Relaxed structures: Hf2NbMo3

Biaxial strain was applied to Hf2NbMo3 in the (0001) plane. Positive strain is tensile. Indices refer to the conventional cell of the ordered crystal (R-3m). On the cubic axes of the simpler crystal in which Nb and Mo aren't told apart, (0001) is of the type {111}. The atoms and the rest of the lattice relaxed, so that the only stress is the imposed one.

Hf2NbMo3 (R-3m), relaxed in PBEsol (VASP):
{"group": "R-3m", "cell": {"a": 5.31, "c": 13.21}, "sites": [["Hf", "6c", 0, 0, 0.3758], ["Mo", "9d", 0, 0.5, 0.5], ["Nb", "3a", 0, 0, 0]]}

Hf2NbMo3 (R-3m), relaxed in PBEsol+D3(BJ) (our DFT code):
{"group": "R-3m", "cell": {"a": 5.261, "c": 13.08}, "sites": [["Hf", "6c", 0, 0, 0.3758], ["Mo", "9d", 0, 0.5, 0.5], ["Nb", "3a", 0, 0, 0]]}

Hf2NbMo3 (R-3m), relaxed in HSE06 (our DFT code):
{"group": "R-3m", "cell": {"a": 5.335, "c": 13.321}, "sites": [["Hf", "6c", 0, 0, 0.3759], ["Mo", "9d", 0, 0.5, 0.5], ["Nb", "3a", 0, 0, 0]]}

Hf2NbMo3 (R-3m), -2% biaxial strain in the (0001) plane, relaxed in r2SCAN (our DFT code):
{"group": "R-3m", "cell": {"a": 5.244, "c": 13.586}, "sites": [["Hf", "6c", 0, 0, 0.3762], ["Mo", "9d", 0, 0.5, 0.5], ["Nb", "3a", 0, 0, 0]]}

Hf2NbMo3 (R-3m), -2% biaxial strain in the (0001) plane, relaxed in PBEsol (VASP):
{"group": "R-3m", "cell": {"a": 5.204, "c": 13.47}, "sites": [["Hf", "6c", 0, 0, 0.3762], ["Mo", "9d", 0, 0.5, 0.5], ["Nb", "3a", 0, 0, 0]]}

Hf2NbMo3 (R-3m), -2% biaxial strain in the (0001) plane, relaxed in PBEsol+D3(BJ) (our DFT code):
{"group": "R-3m", "cell": {"a": 5.156, "c": 13.331}, "sites": [["Hf", "6c", 0, 0, 0.376], ["Mo", "9d", 0, 0.5, 0.5], ["Nb", "3a", 0, 0, 0]]}

Hf2NbMo3 (R-3m), -2% biaxial strain in the (0001) plane, relaxed in HSE06 (our DFT code):
{"group": "R-3m", "cell": {"a": 5.228, "c": 13.557}, "sites": [["Hf", "6c", 0, 0, 0.3762], ["Mo", "9d", 0, 0.5, 0.5], ["Nb", "3a", 0, 0, 0]]}

Hf2NbMo3 (R-3m), -1% biaxial strain in the (0001) plane, relaxed in r2SCAN (our DFT code):
{"group": "R-3m", "cell": {"a": 5.297, "c": 13.457}, "sites": [["Hf", "6c", 0, 0, 0.376], ["Mo", "9d", 0, 0.5, 0.5], ["Nb", "3a", 0, 0, 0]]}

Hf2NbMo3 (R-3m), -1% biaxial strain in the (0001) plane, relaxed in PBEsol (VASP):
{"group": "R-3m", "cell": {"a": 5.257, "c": 13.339}, "sites": [["Hf", "6c", 0, 0, 0.376], ["Mo", "9d", 0, 0.5, 0.5], ["Nb", "3a", 0, 0, 0]]}

Hf2NbMo3 (R-3m), -1% biaxial strain in the (0001) plane, relaxed in PBEsol+D3(BJ) (our DFT code):
{"group": "R-3m", "cell": {"a": 5.209, "c": 13.203}, "sites": [["Hf", "6c", 0, 0, 0.3759], ["Mo", "9d", 0, 0.5, 0.5], ["Nb", "3a", 0, 0, 0]]}

Hf2NbMo3 (R-3m), -1% biaxial strain in the (0001) plane, relaxed in HSE06 (our DFT code):
{"group": "R-3m", "cell": {"a": 5.282, "c": 13.439}, "sites": [["Hf", "6c", 0, 0, 0.3761], ["Mo", "9d", 0, 0.5, 0.5], ["Nb", "3a", 0, 0, 0]]}

Hf2NbMo3 (R-3m), +1% biaxial strain in the (0001) plane, relaxed in r2SCAN (our DFT code):
{"group": "R-3m", "cell": {"a": 5.404, "c": 13.208}, "sites": [["Hf", "6c", 0, 0, 0.3756], ["Mo", "9d", 0, 0.5, 0.5], ["Nb", "3a", 0, 0, 0]]}

Hf2NbMo3 (R-3m), +1% biaxial strain in the (0001) plane, relaxed in PBEsol (VASP):
{"group": "R-3m", "cell": {"a": 5.363, "c": 13.088}, "sites": [["Hf", "6c", 0, 0, 0.3756], ["Mo", "9d", 0, 0.5, 0.5], ["Nb", "3a", 0, 0, 0]]}

Hf2NbMo3 (R-3m), +1% biaxial strain in the (0001) plane, relaxed in PBEsol+D3(BJ) (our DFT code):
{"group": "R-3m", "cell": {"a": 5.314, "c": 12.959}, "sites": [["Hf", "6c", 0, 0, 0.3756], ["Mo", "9d", 0, 0.5, 0.5], ["Nb", "3a", 0, 0, 0]]}

Hf2NbMo3 (R-3m), +1% biaxial strain in the (0001) plane, relaxed in HSE06 (our DFT code):
{"group": "R-3m", "cell": {"a": 5.388, "c": 13.198}, "sites": [["Hf", "6c", 0, 0, 0.3757], ["Mo", "9d", 0, 0.5, 0.5], ["Nb", "3a", 0, 0, 0]]}

Hf2NbMo3 (R-3m), +2% biaxial strain in the (0001) plane, relaxed in r2SCAN (our DFT code):
{"group": "R-3m", "cell": {"a": 5.458, "c": 13.088}, "sites": [["Hf", "6c", 0, 0, 0.3754], ["Mo", "9d", 0, 0.5, 0.5], ["Nb", "3a", 0, 0, 0]]}

Hf2NbMo3 (R-3m), +2% biaxial strain in the (0001) plane, relaxed in PBEsol (VASP):
{"group": "R-3m", "cell": {"a": 5.416, "c": 12.967}, "sites": [["Hf", "6c", 0, 0, 0.3754], ["Mo", "9d", 0, 0.5, 0.5], ["Nb", "3a", 0, 0, 0]]}

Hf2NbMo3 (R-3m), +2% biaxial strain in the (0001) plane, relaxed in PBEsol+D3(BJ) (our DFT code):
{"group": "R-3m", "cell": {"a": 5.366, "c": 12.841}, "sites": [["Hf", "6c", 0, 0, 0.3754], ["Mo", "9d", 0, 0.5, 0.5], ["Nb", "3a", 0, 0, 0]]}

Hf2NbMo3 (R-3m), +2% biaxial strain in the (0001) plane, relaxed in HSE06 (our DFT code):
{"group": "R-3m", "cell": {"a": 5.442, "c": 13.078}, "sites": [["Hf", "6c", 0, 0, 0.3754], ["Mo", "9d", 0, 0.5, 0.5], ["Nb", "3a", 0, 0, 0]]}

Hf2NbMo3 (R-3m), +2% biaxial strain in the (0001) plane, other dimensions held, relaxed in r2SCAN (our DFT code):
{"group": "R-3m", "cell": {"a": 5.458, "c": 13.331}, "sites": [["Hf", "6c", 0, 0, 0.3757], ["Mo", "9d", 0, 0.5, 0.5], ["Nb", "3a", 0, 0, 0]]}

Hf2NbMo3 (R-3m), +2% biaxial strain in the (0001) plane, other dimensions held, relaxed in PBEsol (VASP):
{"group": "R-3m", "cell": {"a": 5.416, "c": 13.21}, "sites": [["Hf", "6c", 0, 0, 0.3756], ["Mo", "9d", 0, 0.5, 0.5], ["Nb", "3a", 0, 0, 0]]}

Hf2NbMo3 (R-3m), +2% biaxial strain in the (0001) plane, other dimensions held, relaxed in PBEsol+D3(BJ) (our DFT code):
{"group": "R-3m", "cell": {"a": 5.366, "c": 13.079}, "sites": [["Hf", "6c", 0, 0, 0.3756], ["Mo", "9d", 0, 0.5, 0.5], ["Nb", "3a", 0, 0, 0]]}

Hf2NbMo3 (R-3m), +2% biaxial strain in the (0001) plane, other dimensions held, relaxed in HSE06 (our DFT code):
{"group": "R-3m", "cell": {"a": 5.442, "c": 13.319}, "sites": [["Hf", "6c", 0, 0, 0.3757], ["Mo", "9d", 0, 0.5, 0.5], ["Nb", "3a", 0, 0, 0]]}
